Relaxed structures from a DFT study of an O vacancy near the interface of amorphous SiO2 on amorphous InGaZnO4

They can include metastable forms and reference structures, such as a clean host or a free molecule. Learned potentials proposed many of the starting structures, and made any amorphous part.

A reaction's end (Ga20H2In20O149Si35Zn20, charge +2), relaxed in r2SCAN:
246
Lattice="11 0 0 0 11 0 0 0 26.3236" pbc="T T T"
Si 9.314 10.11 0.107
O 4.727 10.286 0.118
O 7.622 9.988 0.211
O 6.719 1.9 0.426
O 9.779 0.568 0.475
Zn 0.467 5.8 0.537
O 1.558 7.488 0.524
Zn 8.833 2.155 0.566
O 4.653 3.76 0.579
Ga 6.264 0.167 0.748
O 2.15 2.532 0.735
O 2.062 10.427 0.838
In 5.41 5.803 0.908
O 9.564 6.033 0.982
O 6.644 7.475 1.145
O 10.013 9.057 1.161
In 8.639 7.587 1.861
Ga 0.901 8.772 1.863
Zn 3.005 3.893 1.964
O 9.033 3.272 2.128
In 1.864 1.044 2.192
O 1.065 4.772 2.185
O 6.019 10.822 2.521
O 4.283 5.437 2.672
Zn 4.585 9.423 2.676
Ga 10.661 3.672 2.822
O 2.692 8.494 2.834
O 10.942 7.556 3.102
O 5.957 2.865 3.188
O 0.687 10.284 3.178
O 0.438 2.086 3.334
O 3.476 10.973 3.348
Zn 7.818 2.542 3.377
O 3.136 2.56 3.452
O 8.117 8.568 3.63
Zn 3.652 7.016 3.703
Ga 5.514 4.535 3.795
Zn 0.782 5.965 3.822
Zn 7.399 10.327 3.838
O 6.977 5.653 3.908
In 5 1.236 4.053
Ga 2.225 9.87 4.13
O 8.493 0.911 4.188
O 5.095 8.266 4.28
O 10.286 4.638 4.428
In 10.583 0.662 4.614
Zn 6.806 7.445 4.774
In 9.898 8.254 4.776
O 2.365 6.232 4.949
Ga 2.48 2.246 5.152
O 6.182 10.914 5.321
O 1.649 0.608 5.447
In 8.336 4.975 5.393
O 4.717 4.612 5.453
O 7.225 3.199 5.61
O 2.598 9.115 5.724
O 10.065 10.007 5.789
O 8.528 7.01 5.873
O 4.146 1.848 5.982
Zn 5.025 9.349 5.985
O 1.761 3.644 6.134
O 0.147 7.177 6.136
O 10.073 1.946 6.248
Zn 10.815 3.745 6.171
In 7.891 1.257 6.298
Ga 3.08 4.992 6.266
Ga 1.903 7.569 6.394
Ga 5.571 3.527 6.76
O 6.081 7.966 7.055
O 9.464 4.827 7.278
In 1.982 10.601 7.285
O 3.088 6.521 7.415
Ga 9.908 6.71 7.461
O 6.101 1.863 7.604
O 4.187 10.118 7.631
Ga 4.527 0.938 7.726
O 6.518 4.908 7.707
Zn 9.87 9.985 7.712
O 3.879 4.043 7.811
O 7.834 10.666 7.858
Ga 7.39 8.803 8.029
Zn 5.275 6.447 8.093
Zn 10.453 1.821 8.238
O 1.532 8.748 8.184
O 9.148 8.226 8.297
O 0.262 0.085 8.448
O 8.546 2.234 8.373
O 2.814 1.313 8.473
Ga 2.537 3.131 8.632
Ga 7.87 3.978 8.62
O 0.3 6.235 8.757
O 0.699 3.297 8.903
Ga 7.047 1.153 9.189
In 2.143 7.117 9.289
Ga 10.727 4.731 9.6
O 5.151 0.565 9.698
O 4.258 7.294 9.726
O 6.777 8.804 9.79
In 4.748 9.46 9.78
O 6.744 3.051 9.935
O 8.898 4.897 9.883
Zn 0.938 9.686 9.964
O 3.336 3.207 10.45
H 2.943 5.275 10.383
O 2.867 10.075 10.748
O 7.767 0.475 10.768
In 3.294 1.091 10.847
O 6.222 5.678 10.796
Zn 5.221 3.839 10.878
H 2.492 5.636 10.868
O 10.364 10.22 10.918
In 8.403 9.446 10.992
O 1.405 7.976 11.092
O 0.369 4.928 11.341
Ga 7.989 5.683 11.322
O 9.82 2.42 11.38
Ga 4.962 6.805 11.466
Zn 1.768 3.6 11.621
In 7.793 2.375 11.652
O 8.921 7.224 11.716
Ga 10.632 0.834 11.786
O 1.349 1.628 11.854
O 4.83 8.57 12.03
O 5.804 2.565 12.393
In 0.189 6.877 12.383
Zn 10.149 3.915 12.637
O 8.014 4.334 12.629
O 4.324 5.594 12.695
In 2.703 8.913 12.748
O 3.629 1.18 12.991
O 7.684 9.445 12.981
O 9.962 0.118 13.426
O 2.335 4.072 13.425
O 2.147 6.837 13.4
O 5.978 0.131 13.498
Si 5.129 1.515 13.505
Ga 5.806 9.212 13.536
Zn 8.577 7.835 13.627
O 10.249 5.567 13.719
O 10.466 8.431 13.657
O 1.397 10.255 13.716
Si 3.063 5.509 13.764
Zn 7.951 0.134 13.932
In 1.889 1.949 14.017
O 10.848 2.717 14.087
Si 10.868 9.925 14.128
O 8.214 2.064 14.196
O 6.539 7.612 14.262
In 6.736 3.7 14.355
O 4.1 9.237 14.475
O 5.251 2.358 14.844
Si 9.569 2.532 15.042
Si 9.753 5.494 15.242
O 3.492 5.549 15.329
O 8.594 6.655 15.391
O 9.056 4.03 15.518
O 6.341 5.245 15.511
Si 6.922 6.71 15.558
O 10.406 10.036 15.694
O 2.086 2.06 15.987
Si 4.071 9.719 16.05
O 10.99 5.713 16.2
O 5.45 10.565 16.205
O 9.86 1.558 16.277
O 2.773 10.584 16.416
O 7.949 10.829 16.393
Si 9.564 0.006 16.674
Si 3.619 5.079 16.888
O 6.571 7.451 16.932
O 4.443 3.712 17.009
Si 2.474 1.024 17.14
O 4.167 8.509 17.095
Si 6.543 0.177 17.215
O 6.335 1.773 17.391
O 2.12 4.917 17.507
Si 0.623 5.495 17.663
O 4.441 6.109 17.841
Si 5.211 7.516 17.83
Si 4.979 2.525 17.94
O 3.803 1.415 17.998
O 1.273 0.891 18.207
O 9.931 10.731 18.203
O 0.632 6.978 18.306
O 10.651 4.511 18.505
O 6.508 10.486 18.672
Si 10.936 0.689 19.07
O 10.089 2.05 19.286
O 5.736 8.054 19.271
O 5.375 3.108 19.399
O 2.647 8.074 19.633
Si 10.367 3.554 19.783
Si 1.197 7.362 19.758
Si 5.889 9.578 19.866
O 4.368 9.96 20.286
O 3.129 3.979 20.405
O 0.297 0.021 20.478
O 0.21 8.386 20.522
O 1.357 5.994 20.589
O 0.676 3.474 20.712
Si 4.711 3.854 20.659
O 9.133 4.11 20.695
O 5.243 5.376 20.855
Si 3.37 8.834 20.876
Si 1.799 4.539 21.105
O 6.741 9.741 21.22
Si 0.645 9.718 21.354
O 2.222 9.601 21.714
O 4.1 7.691 21.777
O 4.974 3.018 22.015
Si 5.037 6.409 22.083
Si 8.838 3.963 22.283
O 6.514 6.941 22.417
O 7.546 3.042 22.54
O 1.968 4.68 22.697
O 10.866 9.809 22.744
Si 6.772 10.358 22.744
O 6.088 0.824 22.816
O 8.927 8.039 22.852
Si 6.116 2.42 22.983
O 10.177 3.408 22.996
O 8.572 5.405 23.042
O 8.355 10.608 23.043
Si 7.882 6.881 23.229
O 4.402 5.57 23.349
Si 9.45 9.484 23.402
O 6.117 9.379 23.833
Si 2.952 5.052 23.905
O 5.772 2.844 24.517
Si 10.583 3.427 24.566
O 2.371 6.336 24.73
O 0.752 2.342 24.821
O 2.994 3.694 24.808
O 7.596 6.931 24.838
O 9.674 9.461 24.995
O 2.823 9.089 25.093
O 2.994 0.919 25.17
O 10.916 4.918 25.163
O 9.14 3.163 25.306
Si 2.254 2.374 25.438
In 8.715 5.258 25.62
In 6.199 8.457 25.627
Si 2.757 7.571 25.708
Si 3.133 10.467 25.926
Si 5.946 3.209 26.082
O 4.313 7.288 26.187
O 6.878 4.548 26.291

A reaction's end (Ga20H2In20O149Si35Zn20, charge +2), relaxed in HSE06:
246
Lattice="11 0 0 0 11 0 0 0 26.3236" pbc="T T T"
Si 9.293 10.081 0.064
O 4.715 10.313 0.052
O 7.601 9.977 0.171
O 9.761 0.54 0.398
O 6.704 1.905 0.438
Zn 8.842 2.133 0.498
Zn 0.43 5.821 0.53
O 1.536 7.503 0.515
O 4.629 3.762 0.586
Ga 6.245 0.16 0.71
O 2.134 2.513 0.715
O 2.081 10.437 0.822
In 5.37 5.807 0.902
O 9.527 6.051 0.982
O 6.628 7.459 1.1
O 9.98 9.049 1.141
In 8.597 7.604 1.839
Ga 0.889 8.761 1.87
Zn 2.996 3.874 1.954
O 9.069 3.253 2.064
In 1.875 1.028 2.172
O 1.057 4.768 2.163
O 5.998 10.818 2.48
O 4.29 5.438 2.677
Zn 4.559 9.43 2.674
Ga 10.677 3.65 2.797
O 2.667 8.491 2.834
O 10.943 7.545 3.096
O 0.681 10.275 3.147
O 5.961 2.865 3.224
O 0.441 2.061 3.304
Zn 7.813 2.516 3.251
O 3.124 2.532 3.428
O 3.46 10.962 3.359
O 8.107 8.56 3.613
Zn 3.637 7.021 3.713
Ga 5.519 4.541 3.802
Zn 0.795 5.954 3.808
Zn 7.396 10.335 3.793
O 6.971 5.664 3.9
In 4.98 1.235 4.043
O 8.484 0.934 4.135
Ga 2.2 9.863 4.135
O 5.08 8.279 4.25
O 10.288 4.617 4.4
In 10.565 0.648 4.571
Zn 6.794 7.455 4.779
In 9.897 8.228 4.751
O 2.362 6.22 4.959
Ga 2.447 2.192 5.121
In 8.367 4.988 5.325
O 6.194 10.941 5.27
O 1.607 0.558 5.43
O 4.723 4.599 5.456
O 7.242 3.265 5.661
O 2.573 9.088 5.721
O 10.001 9.999 5.707
O 8.562 6.991 5.849
O 4.08 1.761 5.943
Zn 5.024 9.402 5.933
O 1.745 3.621 6.057
O 0.154 7.206 6.15
In 7.885 1.295 6.235
O 10.068 1.927 6.2
Zn 10.807 3.722 6.153
Ga 3.066 4.944 6.242
Ga 1.915 7.546 6.442
Ga 5.608 3.588 6.792
O 6.123 7.994 6.92
O 9.446 4.837 7.262
In 2.003 10.563 7.275
O 3.084 6.45 7.424
O 6.078 1.879 7.548
Ga 9.919 6.716 7.454
Zn 9.855 9.992 7.624
O 4.195 10.146 7.594
Ga 4.494 0.973 7.703
O 3.857 3.964 7.764
O 6.499 4.959 7.761
O 7.835 10.689 7.774
Ga 7.389 8.836 7.939
Zn 5.254 6.532 7.989
Zn 10.463 1.786 8.197
O 1.627 8.696 8.219
O 8.561 2.239 8.301
O 9.136 8.239 8.26
O 0.266 0.037 8.389
O 2.783 1.297 8.484
Ga 7.951 4.014 8.521
Ga 2.514 3.112 8.632
O 0.679 3.312 8.819
O 0.318 6.232 8.761
Ga 7.044 1.172 9.107
In 2.196 7.041 9.353
Ga 10.757 4.723 9.606
O 4.322 7.401 9.597
O 5.135 0.608 9.66
O 6.768 8.847 9.685
In 4.743 9.516 9.739
O 6.815 3.061 9.841
O 8.915 4.889 9.878
Zn 0.951 9.626 9.936
O 3.361 3.218 10.418
O 7.787 0.494 10.669
Zn 5.266 3.741 10.71
In 8.396 9.461 10.842
O 2.89 10.075 10.753
In 3.211 1.11 10.862
O 10.361 10.171 10.871
O 6.117 5.591 11.01
H 3.233 5.803 11.021
O 1.408 7.952 11.112
O 0.457 4.966 11.32
Ga 7.957 5.639 11.322
O 9.893 2.359 11.352
Ga 4.748 6.73 11.385
In 7.874 2.394 11.528
Zn 2.286 4.36 11.559
O 8.89 7.167 11.726
Ga 10.687 0.764 11.769
O 1.373 1.493 11.903
O 4.777 8.487 12.038
O 5.906 2.571 12.322
In 0.127 6.896 12.371
Zn 10.305 3.855 12.572
O 8.13 4.271 12.577
In 2.694 8.913 12.735
O 7.594 9.434 12.76
O 3.702 1.306 12.957
O 4.439 5.95 13.259
O 9.981 0.057 13.399
O 5.99 0.157 13.494
Si 5.21 1.583 13.46
O 2.445 4.215 13.475
O 2.07 6.897 13.493
Ga 5.773 9.251 13.487
Zn 8.516 7.916 13.575
Zn 7.976 0.105 13.713
O 10.302 5.514 13.714
O 10.391 8.395 13.675
O 1.385 10.132 13.763
In 1.933 2.046 13.905
H 5.228 5.811 13.89
Si 2.969 5.662 14.034
O 8.296 1.984 14.145
O 10.903 2.728 14.105
Si 10.854 9.871 14.148
In 6.939 3.665 14.311
O 4.107 9.284 14.455
O 6.724 8.017 14.602
O 5.38 2.446 14.786
O 6.277 5.478 14.874
Si 9.612 2.465 15.011
Si 9.775 5.425 15.216
O 8.618 6.559 15.43
O 9.013 3.967 15.456
O 3.291 5.654 15.602
Si 6.982 6.745 15.563
O 10.347 9.996 15.694
O 2.186 1.927 15.863
Si 4.126 9.692 16.047
O 0.002 5.559 16.206
O 5.434 10.628 16.228
O 9.888 1.524 16.267
O 2.806 10.458 16.539
O 7.94 10.842 16.494
Si 9.551 10.984 16.691
O 4.369 8.399 16.962
Si 2.496 0.968 17.094
O 4.453 3.783 17.062
Si 3.499 5.072 17.108
O 6.575 6.959 17.084
Si 6.527 0.217 17.247
O 6.324 1.818 17.409
O 2.019 4.784 17.702
Si 0.533 5.424 17.718
Si 5.227 7.401 17.887
O 3.789 1.435 17.964
Si 4.96 2.538 17.956
O 1.27 0.935 18.139
O 4.265 6.125 18.069
O 9.98 10.699 18.201
O 0.563 6.935 18.288
O 10.499 4.5 18.534
O 6.446 10.537 18.705
Si 10.975 0.677 19.044
O 10.095 2.008 19.295
O 5.77 8.068 19.256
O 5.319 3.074 19.436
O 2.576 8.089 19.586
Si 1.139 7.358 19.728
Si 10.3 3.515 19.802
Si 5.853 9.588 19.868
O 4.319 9.921 20.272
O 0.385 0.012 20.438
O 3.095 3.983 20.467
O 0.155 8.385 20.489
O 1.328 6.007 20.575
O 0.625 3.503 20.705
Si 4.674 3.821 20.7
O 9.044 4.021 20.696
Si 3.321 8.793 20.848
O 5.254 5.323 20.877
Si 1.748 4.556 21.116
O 6.691 9.754 21.224
Si 0.625 9.699 21.33
O 4.059 7.632 21.706
O 2.186 9.524 21.729
O 4.933 2.977 22.046
Si 5.006 6.38 22.072
Si 8.78 3.93 22.287
O 6.465 6.938 22.425
O 7.504 3.006 22.582
O 1.889 4.713 22.707
O 10.808 9.819 22.693
O 8.891 8.02 22.815
Si 6.73 10.34 22.753
O 6.044 0.798 22.864
Si 6.074 2.391 23.017
O 10.14 3.409 22.982
O 8.522 5.39 22.989
O 8.31 10.583 23.052
Si 7.851 6.861 23.201
O 4.345 5.56 23.33
Si 9.413 9.46 23.373
O 6.077 9.345 23.821
Si 2.899 5.059 23.901
O 5.732 2.829 24.544
Si 10.547 3.457 24.547
O 2.344 6.342 24.737
O 0.707 2.371 24.819
O 2.95 3.699 24.795
O 7.586 6.911 24.811
O 9.655 9.412 24.962
O 2.942 0.921 25.123
O 10.864 4.944 25.149
O 2.8 9.092 25.075
O 9.102 3.196 25.277
Si 2.215 2.374 25.419
In 8.678 5.266 25.639
In 6.182 8.437 25.603
Si 2.733 7.584 25.702
Si 3.119 10.48 25.89
Si 5.922 3.209 26.098
O 4.285 7.292 26.181
O 6.841 4.555 26.297

A reaction's end (Ga20H2In20O149Si35Zn20, charge +2), relaxed in HSE06:
246
Lattice="11 0 0 0 11 0 0 0 26.3236" pbc="T T T"
Si 9.31 10.094 0.071
O 4.733 10.311 0.059
O 7.621 9.98 0.203
O 9.783 0.555 0.384
O 6.716 1.899 0.424
Zn 8.849 2.143 0.483
Zn 0.455 5.82 0.522
O 1.565 7.501 0.527
O 4.659 3.763 0.566
Ga 6.254 0.161 0.727
O 2.152 2.519 0.719
O 2.098 10.44 0.837
In 5.401 5.799 0.9
O 9.553 6.056 0.967
O 6.657 7.453 1.096
O 10.015 9.069 1.144
In 8.633 7.617 1.813
Ga 0.907 8.775 1.871
Zn 3.001 3.88 1.954
O 9.058 3.245 2.061
In 1.875 1.04 2.185
O 1.05 4.765 2.166
O 6 10.815 2.499
O 4.291 5.431 2.667
Zn 4.567 9.432 2.708
Ga 10.661 3.652 2.797
O 2.689 8.5 2.849
O 10.947 7.566 3.102
O 5.949 2.845 3.223
O 0.692 10.29 3.156
O 0.427 2.065 3.309
Zn 7.809 2.515 3.259
O 3.119 2.545 3.441
O 3.466 10.973 3.379
O 8.115 8.575 3.581
Zn 3.641 7.009 3.707
Ga 5.497 4.516 3.808
Zn 0.767 5.952 3.799
Zn 7.4 10.343 3.815
O 6.965 5.617 3.886
In 4.987 1.226 4.072
Ga 2.203 9.875 4.142
O 8.476 0.94 4.166
O 5.091 8.258 4.291
O 10.263 4.618 4.399
In 10.562 0.666 4.598
Zn 6.812 7.429 4.688
In 9.876 8.239 4.755
O 2.347 6.224 4.946
Ga 2.458 2.223 5.14
O 6.189 10.92 5.306
O 1.61 0.595 5.447
In 8.333 4.971 5.361
O 4.695 4.598 5.461
O 7.2 3.238 5.668
O 2.546 9.109 5.733
O 10.007 10.006 5.725
O 8.504 7.001 5.817
O 4.103 1.802 5.97
Zn 5.054 9.353 5.999
O 1.735 3.64 6.081
O 0.121 7.197 6.137
O 10.043 1.943 6.231
Zn 10.793 3.739 6.152
In 7.867 1.29 6.275
Ga 3.053 4.971 6.267
Ga 1.885 7.547 6.376
Ga 5.567 3.559 6.791
O 6.071 7.997 7.102
O 9.438 4.845 7.255
In 1.969 10.594 7.287
O 3.037 6.502 7.42
Ga 9.895 6.71 7.455
O 6.063 1.872 7.602
Zn 9.853 9.989 7.649
O 4.172 10.125 7.628
Ga 4.496 0.943 7.72
O 3.835 4.014 7.798
O 6.48 4.924 7.763
O 7.817 10.693 7.837
Ga 7.384 8.838 8.046
Zn 5.283 6.484 8.116
Zn 10.433 1.817 8.227
O 1.531 8.766 8.219
O 9.132 8.233 8.253
O 0.234 0.078 8.414
O 8.526 2.25 8.357
O 2.792 1.297 8.483
Ga 7.865 3.991 8.613
Ga 2.524 3.107 8.659
O 0.279 6.241 8.76
O 0.686 3.306 8.892
Ga 7.03 1.165 9.166
In 2.123 7.125 9.287
Ga 10.731 4.737 9.612
O 5.132 0.564 9.698
O 4.246 7.311 9.733
O 6.779 8.845 9.806
In 4.737 9.471 9.775
O 6.743 3.057 9.93
O 8.899 4.886 9.885
Zn 0.923 9.68 9.975
H 2.942 5.276 10.352
O 3.334 3.189 10.459
O 7.758 0.497 10.74
H 2.492 5.629 10.845
O 6.223 5.686 10.829
O 2.876 10.074 10.776
In 3.304 1.081 10.88
Zn 5.231 3.835 10.894
O 10.361 10.238 10.934
In 8.394 9.493 11.004
O 1.409 7.955 11.106
O 0.375 4.924 11.348
Ga 7.996 5.681 11.326
O 9.83 2.398 11.418
Ga 4.953 6.814 11.465
In 7.806 2.385 11.619
Zn 1.778 3.6 11.635
O 8.924 7.213 11.728
Ga 10.657 0.829 11.839
O 1.367 1.626 11.896
O 4.829 8.564 12.053
O 5.836 2.559 12.392
In 0.189 6.875 12.4
O 8.028 4.321 12.623
Zn 10.152 3.906 12.656
O 4.296 5.611 12.686
In 2.709 8.894 12.763
O 3.651 1.222 13.012
O 7.683 9.462 12.972
O 2.337 4.086 13.441
O 2.141 6.845 13.429
O 5.987 0.137 13.518
O 9.981 0.1 13.46
Si 5.159 1.529 13.512
Ga 5.811 9.22 13.545
Zn 8.571 7.842 13.625
O 10.261 5.559 13.73
O 10.457 8.416 13.675
O 1.403 10.201 13.731
Si 3.063 5.523 13.776
Zn 7.961 0.137 13.96
In 1.926 2.002 14.046
O 10.873 2.711 14.109
O 8.247 2.063 14.223
Si 10.878 9.899 14.154
O 6.584 7.658 14.315
In 6.795 3.692 14.368
O 4.118 9.245 14.487
O 5.299 2.377 14.841
Si 9.599 2.522 15.066
O 3.505 5.548 15.336
Si 9.775 5.488 15.255
O 8.62 6.642 15.411
O 9.089 4.022 15.538
O 6.36 5.257 15.467
Si 6.956 6.708 15.577
O 10.411 10.014 15.717
O 2.098 2.021 16.008
Si 4.1 9.71 16.062
O 0.018 5.713 16.201
O 5.468 10.568 16.223
O 9.889 1.541 16.291
O 7.964 10.837 16.416
O 2.8 10.557 16.453
Si 9.58 10.994 16.692
Si 3.633 5.081 16.894
O 4.448 3.709 17.015
O 6.616 7.405 16.973
O 4.219 8.488 17.085
Si 6.556 0.181 17.234
Si 2.492 0.996 17.164
O 6.34 1.773 17.412
O 2.137 4.931 17.514
Si 0.638 5.499 17.666
O 4.46 6.102 17.847
Si 5.245 7.499 17.842
Si 4.983 2.525 17.95
O 3.813 1.413 18.014
O 1.297 0.855 18.232
O 9.947 10.719 18.218
O 0.63 6.979 18.311
O 10.667 4.507 18.495
O 6.521 10.485 18.684
Si 10.953 0.674 19.083
O 10.12 2.043 19.275
O 5.751 8.054 19.279
O 5.371 3.111 19.405
O 2.642 8.091 19.624
Si 10.378 3.549 19.767
Si 1.203 7.365 19.757
Si 5.898 9.576 19.871
O 4.377 9.956 20.286
O 3.129 3.96 20.442
O 0.292 0.015 20.497
O 0.218 8.381 20.531
O 1.385 5.997 20.577
O 0.674 3.489 20.709
Si 4.713 3.845 20.671
O 9.127 4.088 20.66
O 5.236 5.368 20.857
Si 3.37 8.837 20.868
Si 1.798 4.543 21.112
O 6.747 9.75 21.22
Si 0.652 9.71 21.363
O 2.229 9.604 21.712
O 4.089 7.685 21.762
O 4.995 3.006 22.017
Si 5.024 6.407 22.075
Si 8.838 3.958 22.248
O 6.495 6.943 22.412
O 7.563 3.023 22.522
O 1.944 4.702 22.703
Si 6.789 10.357 22.742
O 6.106 0.819 22.836
O 8.917 8.029 22.81
O 10.876 9.784 22.754
Si 6.137 2.414 22.982
O 10.183 3.427 22.964
O 8.56 5.404 22.974
O 8.373 10.598 23.031
Si 7.879 6.869 23.191
O 4.381 5.574 23.337
Si 9.449 9.458 23.383
O 6.14 9.374 23.827
Si 2.939 5.059 23.904
O 5.799 2.852 24.512
Si 10.576 3.462 24.532
O 2.373 6.337 24.745
O 0.736 2.377 24.814
O 2.985 3.697 24.797
O 7.606 6.912 24.801
O 9.645 9.401 24.977
O 2.963 0.921 25.137
O 10.892 4.947 25.14
O 2.818 9.092 25.087
O 9.129 3.199 25.258
Si 2.24 2.377 25.422
In 8.704 5.269 25.621
In 6.21 8.442 25.601
Si 2.76 7.581 25.71
Si 3.137 10.479 25.903
Si 5.953 3.212 26.077
O 4.315 7.293 26.184
O 6.878 4.551 26.298
